Relaxed point defects in ScSi2 (Cmcm)

Each is one defect in a periodic cell, named by the atoms that it adds and removes. Nearby atoms may have rearranged, and its site needn't be the most stable one. Unless it was free, the lattice is the bulk crystal's, which may come from another functional.

One Sc vacancy (Sc17Si36), relaxed in r2SCAN:
53
Lattice="-5.6132 -7.3591 0 0 -14.7181 0 0 0 11.0046" pbc="T T T"
Si -3.73 -18.459 0.917
Si -1.812 -15.324 0.917
Sc -3.768 -13.237 0.917
Si -1.883 -11.1 0.917
Si 0 -8.17 0.917
Si -3.801 -7.965 0.917
Sc -1.845 -5.878 0.917
Si 0 -3.713 0.917
Sc -3.715 -16.268 2.722
Si -1.72 -13.79 2.683
Si 0 -11.253 2.658
Sc -1.899 -8.909 2.722
Si -3.894 -6.431 2.683
Si -3.762 -11.041 2.75
Si 0 -6.692 2.752
Si -1.851 -3.682 2.75
Sc 0 -1.501 2.751
Si -1.864 -15.361 4.525
Si -3.749 -8.002 4.525
Si -3.706 -18.408 4.608
Sc -3.756 -13.225 4.566
Si -1.907 -11.049 4.608
Si 0 -8.197 4.575
Sc -1.857 -5.866 4.566
Si 0 -3.701 4.579
Sc 0 -13.173 4.66
Sc -3.714 -16.233 6.419
Si -1.898 -13.967 6.419
Si -3.748 -11.028 6.419
Si 0 -11.003 6.419
Sc -1.899 -8.874 6.419
Si 0 -6.697 6.419
Si -3.715 -6.608 6.419
Si -1.865 -3.669 6.419
Sc 0 -1.492 6.419
Si -3.706 -18.408 8.231
Sc 0 -13.173 8.179
Si -1.907 -11.049 8.231
Si -1.864 -15.361 8.314
Sc -3.756 -13.225 8.272
Si 0 -8.197 8.264
Si -3.749 -8.002 8.314
Sc -1.857 -5.866 8.272
Si 0 -3.701 8.26
Sc -3.715 -16.268 10.117
Si -3.762 -11.041 10.088
Sc -1.899 -8.909 10.117
Si 0 -6.692 10.087
Si -1.851 -3.682 10.088
Sc 0 -1.501 10.087
Si -1.72 -13.79 10.156
Si 0 -11.253 10.18
Si -3.894 -6.431 10.156

One Si vacancy (Sc18Si35), relaxed in r2SCAN:
53
Lattice="-5.6132 -7.3591 0 0 -14.7181 0 0 0 11.0046" pbc="T T T"
Si -3.705 -18.391 0.917
Si -1.848 -15.517 0.917
Sc -3.696 -13.202 0.917
Sc 0 -13.188 0.917
Si -1.908 -11.032 0.917
Si -3.766 -8.158 0.917
Si 0 -8.056 0.917
Sc -1.917 -5.843 0.917
Sc -3.76 -16.218 2.749
Si -1.856 -14.005 2.745
Sc -1.854 -8.859 2.749
Si -3.758 -6.646 2.745
Si 0 -6.572 2.745
Si -3.644 -11.024 2.816
Si 0 -11.019 2.772
Si -1.969 -3.665 2.816
Sc 0 -1.551 2.766
Si 0 -3.708 4.53
Si -3.733 -18.41 4.575
Si -1.871 -15.484 4.585
Sc -3.731 -13.212 4.588
Sc 0 -13.201 4.599
Si -1.88 -11.051 4.575
Si -3.742 -8.125 4.585
Si 0 -8.08 4.581
Sc -1.882 -5.853 4.588
Sc -3.755 -16.232 6.419
Si -1.864 -13.993 6.419
Si -3.71 -11.03 6.419
Si 0 -11.02 6.419
Sc -1.859 -8.873 6.419
Si -3.749 -6.634 6.419
Si 0 -6.603 6.419
Si -1.904 -3.671 6.419
Sc 0 -1.539 6.419
Sc 0 -13.201 8.24
Si -3.733 -18.41 8.264
Si -1.871 -15.484 8.254
Sc -3.731 -13.212 8.251
Si -1.88 -11.051 8.264
Si -3.742 -8.125 8.254
Si 0 -8.08 8.258
Sc -1.882 -5.853 8.251
Si 0 -3.708 8.309
Si -3.644 -11.024 10.023
Si -1.969 -3.665 10.023
Sc -3.76 -16.218 10.089
Si -1.856 -14.005 10.093
Si 0 -11.019 10.067
Sc -1.854 -8.859 10.089
Si -3.758 -6.646 10.093
Si 0 -6.572 10.093
Sc 0 -1.551 10.072
